Relaxed structures: I-42m Ag2ZnSnS4(001) on F-43m SiGe(110)

3 cells of Ag2ZnSnS4(001) on 4 of SiGe(110), with [1-10] along [1-10]; the film is strained by +1.5% and −4.3% in the plane and +1.6% along its normal. The learned potential PET-MAD placed the film on the substrate, for up to three pairs of terminations. DFT then relaxed up to 6 Å on each side of the interface, with the rest of the substrate held and the rest of the film rigid, and the same atoms of each slab alone.

The strained slab of I-42m Ag2ZnSnS4(001) alone (24 Ag, 48 S, 12 Sn and 12 Zn atoms), relaxed in r2SCAN+rVV10:
96
Lattice="-7.8213 0 0 -3.9106 -11.061 0 0 0 35.84" pbc="T T F"
Ag -8.862 -9.845 6.731
Ag -4.952 -6.158 6.733
Ag -1.039 -2.472 6.732
S -6.577 -9.878 7.135
S -11.146 -9.819 7.138
S -2.667 -6.191 7.135
S -7.236 -6.131 7.139
S -6.576 -2.504 7.134
S -3.323 -2.444 7.137
Zn -2.993 -8.004 8.595
Zn -6.904 -4.317 8.595
Zn -2.99 -0.63 8.595
Sn -6.907 -8.004 8.65
Sn -2.996 -4.317 8.65
Sn -6.904 -0.63 8.651
S -8.918 -8.025 10.018
S -4.894 -7.973 10.013
S -8.803 -4.286 10.013
S -5.007 -4.338 10.018
S -1.094 -0.651 10.018
S -4.89 -0.599 10.013
Ag -8.857 -9.846 11.772
Ag -4.95 -9.839 11.757
Ag -8.861 -6.152 11.757
Ag -4.946 -6.159 11.772
Ag -4.95 -2.465 11.757
Ag -1.036 -2.472 11.772
S -10.823 -9.898 13.349
S -6.9 -9.793 13.35
S -6.912 -6.21 13.349
S -2.989 -6.106 13.35
S -3.001 -2.523 13.349
S -6.9 -2.419 13.35
Zn -6.907 -8.001 14.814
Sn -2.999 -8.002 14.829
Sn -6.91 -4.314 14.829
Zn -2.997 -4.314 14.814
Zn -6.907 -0.627 14.814
Sn -2.999 -0.627 14.829
S -8.809 -7.992 16.191
S -5.008 -8.004 16.195
S -8.919 -4.317 16.195
S -4.898 -4.305 16.191
S -5.008 -0.63 16.195
S -0.987 -0.618 16.191
Ag -8.861 -9.839 17.932
Ag -4.946 -9.846 17.948
Ag -8.857 -6.159 17.948
Ag -4.95 -6.152 17.932
Ag -4.946 -2.472 17.948
Ag -1.039 -2.465 17.932
S -6.912 -9.898 19.525
S -10.81 -9.793 19.525
S -3.001 -6.21 19.525
S -6.9 -6.106 19.525
S -6.912 -2.523 19.525
S -2.989 -2.419 19.525
Sn -6.91 -8.002 21.005
Zn -2.997 -8.001 20.99
Zn -6.907 -4.314 20.99
Sn -2.999 -4.314 21.005
Sn -6.91 -0.627 21.005
Zn -2.997 -0.627 20.99
S -8.919 -8.004 22.371
S -4.898 -7.992 22.367
S -8.809 -4.305 22.367
S -5.008 -4.317 22.371
S -4.898 -0.618 22.367
S -1.097 -0.63 22.371
Ag -8.857 -9.846 24.124
Ag -4.95 -9.839 24.108
Ag -8.861 -6.152 24.108
Ag -4.946 -6.159 24.124
Ag -4.95 -2.465 24.108
Ag -1.036 -2.472 24.124
S -10.844 -9.908 25.702
S -6.876 -9.749 25.702
S -6.933 -6.221 25.702
S -2.966 -6.062 25.702
S -3.022 -2.534 25.702
S -6.876 -2.375 25.702
Sn -2.998 -7.986 27.149
Sn -6.909 -4.299 27.149
Sn -2.998 -0.612 27.149
Zn -6.907 -7.985 27.223
Zn -2.997 -4.298 27.223
Zn -6.907 -0.611 27.223
S -8.847 -8.346 28.574
S -4.968 -7.609 28.575
S -4.936 -4.659 28.574
S -8.879 -3.922 28.575
S -1.026 -0.972 28.574
S -4.968 -0.235 28.575
Ag -4.953 -9.822 29.109
Ag -8.864 -6.135 29.109
Ag -4.953 -2.448 29.109
